Relaxed structures: amorphous Sb8Te64S28

A learned potential made each cell by melting and quenching, and DFT then relaxed it at 0 K.

A cell of the glass, with its volume free (28 S, 8 Sb and 64 Te atoms), relaxed in r2SCAN+rVV10:
100
Lattice="14.8421 0 0 0 14.8421 0 0 0 14.8421" pbc="T T T"
Sb 4.458 7.72 0.237
Te 7.836 11.305 0.198
S 14.137 0.015 0.523
Te 14.623 10.81 0.676
S 9.66 8.093 0.994
Te 9.482 4.01 1.161
Te 12.712 13.044 1.232
S 3.012 6.035 1.324
Te 5.186 13.064 1.291
S 6.396 6.707 1.402
Te 12.418 6.924 1.434
Te 3.105 0.1 1.454
S 14.594 5.904 1.769
Te 13.071 2.534 1.995
Te 6.217 1.995 2.178
Sb 1.376 7.743 2.189
Te 10.671 0.42 2.358
S 8.985 13.25 2.413
S 3.996 9.376 2.653
Te 1.765 3.439 3.097
S 10.076 11.681 3.146
Te 11.338 4.419 3.216
S 7.544 3.626 3.34
Te 13.621 9.679 3.28
Te 9.166 7.17 3.858
Te 7.388 9.319 3.951
Te 5.255 12.015 3.97
Te 14.75 1.528 4.111
Te 0.466 11.883 4.109
Te 4.205 7.927 4.499
Te 12.16 14.309 4.528
S 1.845 7.193 4.584
Te 6.856 14.253 4.631
Te 3.949 3.324 4.719
Te 8.995 1.986 5.196
Te 9.121 10.982 5.3
Te 2.203 14.512 5.292
S 12.961 6.526 5.361
Te 13.235 8.823 6.116
S 9.17 6.583 6.218
Te 13.69 12.164 6.276
Te 2.75 9.79 6.545
Te 5.215 0.489 6.637
Te 14.425 5.07 6.656
Te 10.558 0.06 6.8
Te 6.983 5.933 6.914
Te 3.298 4.58 7.083
Te 4.508 11.821 7.144
Te 12.7 2.989 7.178
Te 7.275 2.351 7.346
Te 1.066 0.79 7.521
S 8.222 9.741 7.935
Te 6.259 8.516 8.163
Te 0.772 11.253 8.206
S 11.098 11.214 8.409
Sb 10.994 8.74 8.608
Te 9.716 4.596 8.745
Te 3.311 2.384 8.99
S 11.773 3.396 9.375
S 3.156 6.791 9.643
Te 0.879 7.752 9.634
S 5 11.377 9.551
Te 1.63 13.711 9.758
Te 6.015 13.692 9.927
Te 10.049 14.589 9.981
S 12.435 14.657 10.123
S 13.029 8.849 10.181
S 6.433 7.509 10.323
Sb 13.213 11.312 10.33
Sb 9.558 11.752 10.485
Te 5.32 3.695 10.691
S 9.604 8.665 10.714
Te 14.616 5.567 10.856
Te 7.101 1.608 10.983
Te 8.792 5.055 11.285
Te 2.22 11.201 11.292
Sb 4.197 8.054 11.481
Te 3.293 0.531 11.574
S 14.057 1.974 12.024
Te 10.746 6.931 11.992
S 11.444 11.751 12.108
S 0.004 11.071 12.306
Te 7.274 12.855 12.351
Te 10.29 2.406 12.546
Sb 13.161 14.529 12.611
Te 2.658 2.965 12.816
S 4.953 6.266 12.993
S 1.859 8.109 13.133
Te 6.953 9.387 13.236
Te 1.057 5.935 13.345
S 11.02 0.36 13.629
Te 6.588 0.762 13.646
S 0.348 2.568 13.628
Te 3.735 11.71 13.778
Te 11.579 4.388 14.037
Te 13.182 8.686 14.136
Sb 7.958 6.931 14.382
Te 10.488 9.982 14.526
Te 5.915 3.38 14.604
Te 1.55 13.392 14.566

A cell of the glass, with its volume free (28 S, 8 Sb and 64 Te atoms), relaxed in r2SCAN+rVV10:
100
Lattice="14.8807 0 0 0 14.8807 0 0 0 14.8807" pbc="T T T"
Te 13.986 7.727 0.173
S 9.83 0.671 0.293
S 13.628 14.663 0.314
Te 11.458 5.138 0.421
S 2.481 6.841 0.515
Te 8.84 4.581 0.944
Te 3.696 4.772 1.064
Te 11.363 8.297 1.149
Sb 11.979 1.414 1.199
Sb 3.48 13.082 1.211
S 5.309 10.728 1.286
S 2.602 0.539 1.417
Te 6.414 6.745 1.76
Te 0.259 3.993 2.207
Te 5.77 2.164 2.266
Te 1.872 9.996 2.659
Te 0.279 12.264 2.699
Te 8.252 8.575 2.77
Te 4.023 7.507 3.181
Te 7.972 12.714 3.229
Te 8.223 1.401 3.408
Te 14.846 7.969 3.442
Te 11.721 13.849 3.419
S 4.312 13.181 3.542
Te 12.533 9.353 3.594
S 10.218 11.901 3.567
Sb 3.478 0.608 3.718
Te 9.17 3.97 3.78
Te 13.056 3.551 3.856
Te 2.392 3.958 4.144
Te 0.335 0.589 4.163
S 12.59 5.885 4.521
S 9.138 7.184 4.516
S 10.672 0.525 4.828
Te 14.227 11.682 5.274
S 4.797 7.944 5.402
Sb 6.663 6.121 5.706
Te 7.407 13.338 5.848
Te 6.415 10.729 5.987
Te 0.854 3.15 6.244
Te 14.764 14.202 6.508
S 3.673 0.426 6.646
Te 6.299 2.229 6.687
Te 8.528 3.862 6.746
Sb 9.185 8.671 6.832
Te 2.407 11.324 6.779
Te 4.595 4.396 6.942
Te 12.744 6.236 6.908
S 0.902 5.539 7.015
Te 1.656 8.712 7.047
Sb 11.634 0.51 7.406
S 10.382 6.5 7.456
S 11.405 12.925 7.455
S 7.211 7.488 7.722
Te 4.798 10.87 8.216
S 9.321 0.674 8.336
Te 13.288 10.548 8.419
Sb 9.24 13.069 8.634
S 14.827 8.784 8.838
Te 3.23 14.529 8.79
S 9.611 10.008 9.156
Te 1.234 5.43 9.47
Te 3.55 7.021 9.532
Te 14.515 2.022 9.674
Te 5.771 13.718 9.825
S 12.759 0.381 9.89
Te 10.731 3.128 9.882
Te 14.755 12.645 9.884
Te 5.427 4.997 10.041
Te 3.582 2.166 10.135
Te 9.134 5.455 10.098
Te 7.554 10.4 10.317
S 1.826 11.334 10.438
Te 6.231 1.395 10.946
S 10.263 13.073 10.932
Te 13.005 4.421 10.971
Te 11.611 7.046 11.235
Te 7.453 7.92 11.474
Te 1.037 0.192 11.953
Te 8.499 14.2 12.109
Te 13.8 8.46 12.392
S 8.536 5.163 12.457
S 4.405 10.911 12.473
Te 13.298 11.661 12.582
Te 1.231 5.126 12.683
Te 6.109 4.495 12.753
Te 13.166 14.686 12.825
Te 9.943 1.603 12.891
Sb 1.901 11.067 12.901
Te 2.999 7.312 13.052
Te 9.611 8.4 13.337
Te 3.161 3.272 13.47
S 1.986 13.469 13.555
S 12.321 3.046 14.215
Te 5.287 9.441 14.183
Te 6.029 1.406 14.378
Te 8.481 10.783 14.354
S 10.492 12.273 14.584
S 12.274 11.394 14.846
Te 6.019 13.557 14.849

A cell of the glass, with its volume free (28 S, 8 Sb and 64 Te atoms), relaxed in r2SCAN+rVV10:
100
Lattice="14.9151 0 0 0 14.9151 0 0 0 14.9151" pbc="T T T"
Te 2.824 11.939 0.474
Te 6.713 5.478 0.595
Te 5.495 9.478 0.639
S 9.836 6.705 0.771
Te 11.982 8.514 0.969
S 14.36 9.284 0.999
Te 4.278 4.197 1.162
S 8.671 12.13 1.232
Te 11.174 12.53 1.205
Te 14.086 13.631 1.606
S 1.921 2.015 1.676
S 2.841 7.543 1.881
Te 11.718 0.572 2.111
Te 8.644 0.987 2.055
Te 0.584 6.889 2.246
Te 7.639 9.375 2.319
Te 12.48 3.494 2.415
Te 5.423 0.461 2.795
Te 1.644 11.075 2.777
Te 2.627 0.209 3.079
Sb 9.063 3.749 3.147
S 12.329 7.723 3.201
Te 6.816 7.011 3.654
Te 3.375 9.099 3.73
Te 1.17 4.575 3.917
S 6.926 3.762 4.397
Te 13.247 10.41 4.366
Te 10.087 8.149 4.634
S 9.729 1.902 4.723
Te 3.678 5.03 4.726
Te 10.61 11.026 4.926
Te 12.418 4.428 5.016
S 5.68 12.211 5.001
S 10.177 5.381 5.096
Te 6.275 14.579 5.312
Te 14.785 1.989 5.438
Te 14.444 12.714 5.44
Te 3.333 12.122 5.562
Te 7.565 7.843 6.193
Te 1.366 8.406 6.238
Te 7.987 2.526 6.321
Te 12.83 0.461 6.669
Te 3.377 6.659 7.013
Te 12.268 8.187 6.997
S 3.478 1.495 7.318
Te 7.501 10.987 7.355
S 9.701 0.613 7.512
S 5.527 4.301 7.684
Te 11.588 2.66 7.91
Te 0.704 3.07 7.868
S 2.25 0.005 8.011
Te 10.681 6.161 8.109
Te 14.679 11.986 8.134
S 13.57 4.269 8.218
Te 3.371 12.738 8.332
Te 14.673 7.755 8.492
Te 6.81 13.412 8.659
Te 12.055 12.547 8.939
Te 9.371 10.032 9.115
Te 4.354 9.338 9.195
Sb 4.074 3.032 9.289
Sb 7.041 5.542 9.258
S 8.737 3.789 9.688
Te 9.107 14.637 9.667
S 5.84 1.443 9.837
Te 13.449 14.449 10.546
Te 10.963 7.149 10.684
Te 2.043 8.625 10.726
Sb 13.213 9.899 10.768
Te 11.796 1.703 11.006
S 2.526 6.268 11.049
S 0.159 11.481 11.028
Te 8.035 8.687 11.194
S 5.846 4.776 11.317
Te 12.904 5.129 11.273
Te 1.819 1.056 11.358
Sb 7.283 2.756 11.419
Te 5.778 10.322 11.374
Te 3.269 13.516 11.692
S 0.261 3.362 11.833
S 14.448 8.378 12.401
Te 5.808 14.448 12.36
S 9.205 13.171 12.597
S 11.872 10.482 12.92
Sb 11.567 12.929 13.197
Te 2.985 5.808 13.409
S 10.188 6.383 13.742
Te 6.062 7.461 13.673
Sb 0.009 10.474 13.671
Te 12.08 1.511 13.916
S 2.484 10.064 13.913
Sb 7.788 11.608 13.929
Te 14.584 14.412 13.936
Te 0.709 4.225 13.981
Te 12.566 5.556 13.985
Te 9.715 3.112 14.122
Te 4.982 2.182 14.211
Te 2.374 0.958 14.293
S 6.011 13.265 14.437
S 8.314 1.207 14.559

A cell of the glass, with its volume free (28 S, 8 Sb and 64 Te atoms), relaxed in r2SCAN+rVV10:
100
Lattice="14.8052 0 0 0 14.8052 0 0 0 14.8052" pbc="T T T"
S 7.565 8.098 0.122
Te 5.49 9.266 0.592
Te 0.722 2.31 0.721
Te 1.832 9.216 0.668
S 0.561 14.284 0.779
S 12.807 9.545 0.895
S 4.172 0.276 1.02
S 9.609 12.396 0.962
S 0.344 4.783 1.253
Te 10.675 1.221 1.352
Sb 4.081 2.738 1.428
Te 10.338 4.034 1.397
Te 13.449 11.908 1.428
S 10.519 6.951 1.65
Te 7.454 13.145 1.912
S 4.727 6.317 1.952
Sb 8.884 8.758 2.119
S 3.074 11.983 2.069
Te 14.206 8.108 2.256
S 6.436 2.608 2.454
Sb 6.99 5.581 2.933
Te 10.893 12.27 3.041
Sb 2.946 14.235 3.062
Te 12.546 0.387 3.367
Te 3.751 7.833 3.518
S 14.513 11.659 3.472
Te 0.061 1.865 3.673
Te 13.632 4.447 3.699
S 3.222 2.692 3.759
Te 11.777 7.164 3.877
S 7.558 7.831 3.915
Te 1.407 6.176 4.012
S 5.279 14.191 3.995
Te 8.216 11.551 4.31
Te 9.801 4.549 4.417
Te 9.012 1.864 4.676
Sb 5.53 2.604 4.756
S 5.991 5.006 5.096
Te 12.641 10.374 5.08
S 5.187 10.854 5.816
S 2.471 12.973 5.792
S 7.945 13.436 5.756
Sb 2.727 10.487 6.116
Sb 4.933 13.268 6.245
Te 0.793 7.478 6.412
Te 14.173 0.238 6.471
Te 13.039 3.957 6.534
Te 10.142 10.22 6.492
S 9.068 5.125 6.927
S 14.042 11.066 6.895
Te 10.356 13.303 6.878
Te 10.487 1.482 7.032
Te 12.74 6.677 6.966
Te 3.847 7.364 7.006
S 10.105 6.749 7.393
S 6.34 7.516 7.366
Te 1.873 0.686 7.517
Te 13.05 13.082 8.232
Te 7.602 1.786 8.253
Te 4.179 3.868 8.342
Te 1.438 3.373 8.358
Te 6.992 9.56 8.387
S 2.38 10.934 8.57
Te 5.018 1.475 9.43
S 11.834 0.32 9.637
Te 1.197 9.07 9.569
Te 7.294 5.252 9.74
Te 3.256 7.242 9.779
Te 11.969 9.207 9.758
S 8.19 13.676 9.944
Te 9.683 11.591 9.973
Te 4.698 12.48 10.13
Te 12.336 4.441 10.396
Te 14.661 5.964 10.512
Te 9.889 7.174 10.506
Te 8.685 2.919 10.551
Te 13.649 1.398 10.802
Te 7.26 8.852 11.044
Te 0.443 13.732 11.235
S 6.585 13.658 11.195
Te 2.621 0.498 11.835
Te 4.728 10.321 11.899
Te 10.012 0.323 12.143
Te 13.252 9.451 12.128
Te 3.788 4.391 12.363
Te 6.401 5.865 12.404
Te 1.265 2.892 12.655
Te 9.621 11.126 12.664
Te 12.262 11.965 12.865
Te 11.541 4.373 13.229
Te 10.378 7.01 13.222
Te 5.812 2.189 13.373
Te 0.004 5.735 13.578
Te 12.304 1.163 13.66
S 7.35 4.058 13.679
Te 2.492 7.009 13.763
S 0.861 10.955 14.107
Te 6.011 11.663 14.128
Te 8.078 0.565 14.19
Sb 2.4 12.986 14.686

A cell of the glass, with its volume free (28 S, 8 Sb and 64 Te atoms), relaxed in r2SCAN+rVV10:
100
Lattice="14.9758 0 0 0 14.9758 0 0 0 14.9758" pbc="T T T"
Te 7.187 10.263 0.101
Te 8.892 7.971 0.543
Te 4.277 8.903 0.464
Te 14.421 2.15 0.577
Te 11.461 2.423 0.619
Te 8.271 2.602 0.765
Te 13.968 5.809 0.963
Te 11.118 11.575 0.991
Te 3.13 11.628 1.245
Te 1.613 7.997 1.286
Te 12.562 9.218 1.398
Te 11.366 5.117 1.563
Te 8.466 0 1.749
Te 5.356 14.904 1.719
Te 2.396 14.479 1.933
S 14.743 3.862 2.239
S 5.488 6.189 2.413
S 7.649 11.04 2.364
Te 3.296 5.07 2.556
Te 13.361 14.083 2.607
S 5.161 8.167 2.657
Te 10.793 8.395 3.425
Sb 5.733 12.032 3.639
Te 11.169 12.593 3.583
Te 5.322 2.568 3.707
Te 9.011 3.711 3.85
Te 0.293 11.495 4.103
Te 1.963 13.726 4.593
Te 14.243 0.58 4.743
Te 7.721 1.442 4.743
Te 14.587 6.483 4.846
S 11.998 1.684 4.853
S 7.629 12.851 5.013
Te 8.03 7.305 5.296
Te 1.545 3.573 5.415
S 5.19 10.354 5.445
Te 2.073 7.662 5.481
Te 12.278 9.49 5.483
Te 3.509 1.59 5.594
Te 10.756 0.007 6.032
Te 9.272 5.02 6.32
Te 1.149 10.07 6.357
S 13.118 7.434 6.48
S 5.492 5.07 7.033
Sb 6.531 11.751 6.977
S 5.072 13.766 7.179
Te 12.121 3.996 7.326
S 14.506 12.695 7.713
Te 5.012 7.478 7.759
Te 7.833 8.406 7.766
Te 1.404 4.135 8.099
S 2.042 0.006 8.21
S 11.819 0.252 8.244
S 12.682 11.982 8.416
S 8.614 13.683 8.377
Te 6.558 1.967 8.459
S 8.974 2.306 8.512
Te 14.201 2.514 8.489
Sb 3.225 12.838 8.486
S 6.041 4.27 8.878
Te 9.668 11.506 9.027
Te 4.654 9.976 9.421
Sb -0.001 14.384 9.471
S 3.618 6.36 9.58
S 13.46 6.445 9.629
S 11.03 8.899 9.596
Sb 13.332 9.874 9.633
Sb 9.861 0.343 9.737
Te 11.481 5.066 9.801
Te 1.782 7.832 9.757
S 6.792 9.65 10.525
S 0.846 12.323 10.619
S 4.15 13.356 10.744
Te 4.428 1.1 11.022
Te 8.529 6.671 11.004
Te 6.807 12.59 11.474
Te 1.959 4.086 11.828
Te 9.541 12.051 11.817
Te 5.156 3.757 11.884
Sb 14.228 6.614 11.972
S 12.959 10.316 12.023
Sb 10.863 8.781 12.117
Te 2.379 9.383 12.127
Te 1.855 1.13 12.314
S 13.173 1.271 12.278
Te 6.334 7.933 12.305
Te 12.749 13.802 12.343
S 14.51 4.238 12.413
Te 1.986 13.055 12.612
Te 7.056 0.17 12.748
Te 11.287 2.63 12.769
S 8.715 5.018 12.819
S 11.919 6.626 12.818
Te 0.428 9.319 14.13
Te 9.394 14.192 14.141
Te 14.562 13.178 14.247
Te 4.881 3.296 14.588
Te 5.155 12.88 14.645
Te 2.569 4.942 14.708
Te 7.326 5.799 14.669

A cell of the glass, with its volume free (28 S, 8 Sb and 64 Te atoms), relaxed in r2SCAN+rVV10:
100
Lattice="14.84 0 0 0 14.84 0 0 0 14.84" pbc="T T T"
Te 2.901 8.478 0.01
S 6.733 9.713 0.086
Te 10.987 11.105 0.141
Te 1.743 14.029 0.174
Te 12.975 4.382 0.325
Te 10.932 6.383 0.288
Te 3.357 11.497 0.577
Te 10.06 13.662 0.611
Te 0.186 1.644 0.709
Te 7.355 3.707 0.958
Te 7.172 7.727 1.359
S 11.387 1.867 1.939
S 2.007 3.077 2.163
S 0.345 13.256 2.231
Sb 7.647 12.166 2.344
Te 9.947 9.748 2.408
S 5.857 13.971 2.395
Te 3.758 1.517 2.564
Te 11.765 14.429 2.749
Te 14.299 5.346 2.907
Te 13.863 9.558 2.928
S 8.104 1.531 3.147
S 1.045 11.591 3.099
Te 3.104 6.921 3.333
Te 12.274 7.16 3.32
S 10.061 4.744 3.376
S 5.924 10.593 3.46
Sb 4.319 12.533 3.65
S 6.34 4.683 3.875
Te 11.813 11.189 4.05
Sb 10.227 2.387 4.088
Te 14.649 0.506 4.213
S 8.677 12.688 4.549
Sb 6.556 2.435 4.885
S 8.825 8.543 4.906
Te 2.648 0.451 4.975
Sb 8.493 5.478 5.132
Te 1.152 6.212 5.238
Te 5.077 7.303 5.158
Te 2.278 3.509 5.335
Te 0.321 9.333 5.676
Te 13.612 2.63 5.753
Te 14.562 12.133 5.766
Sb 6.987 11.371 5.867
S 5.21 13.067 5.917
S 4.31 9.502 6.056
S 8.48 3.235 6.307
Te 10.767 14.576 6.291
Te 10.407 8.623 6.661
Te 10.685 5.88 7.355
Te 13.523 6.369 7.638
S 2.112 3.426 7.765
S 5.763 3.903 7.832
Te 12.178 1.577 7.881
S 13.489 12.115 7.938
S 1.29 0.111 8.003
Te 7.748 0.654 7.951
S 3.937 9.311 8.036
Te 7.06 6.857 8.22
Te 10.651 12.502 8.2
Sb 2.528 12.855 8.343
Te 3.805 5.068 8.376
Te 1.438 9.211 8.524
Te 7.771 12.771 8.538
Te 5.016 1.118 8.608
Te 8.415 9.221 8.835
S 1.161 6.912 8.916
S 4.659 13.612 9.318
Te 13.898 4.157 9.483
Te 12.612 8.806 9.554
Sb 14.342 14.034 9.564
Te 9.482 3.47 10.008
S 1.329 12.625 10.515
Te 7.888 5.71 10.591
Te 11.088 10.655 11.001
Te 10.558 0.09 11.106
Te 6.389 10.117 11.06
Te 11.719 4.879 11.159
Te 14.81 1.797 11.309
Te 3.33 4.864 11.323
Te 4.909 7.735 11.283
Te 13.867 7.282 11.796
Te 5.771 3.502 11.978
Te 2.612 9.037 12.151
Te 12.766 12.543 12.239
S 4.624 12.887 12.236
Te 3.156 0.082 12.332
Te 8.25 0.074 12.563
Te 12.447 1.753 12.783
Te 8.354 10.017 13.082
S 9.748 5.546 13.214
Te 8.768 3.033 13.433
Te 14.693 10.709 13.406
Te 0.313 5.031 13.464
S 13.284 8.754 13.651
Te 4.741 1.688 13.91
S 5.184 12.521 14.129
S 13.207 0.132 14.325
Te 6.11 5.822 14.378
Te 2.916 5.547 14.526
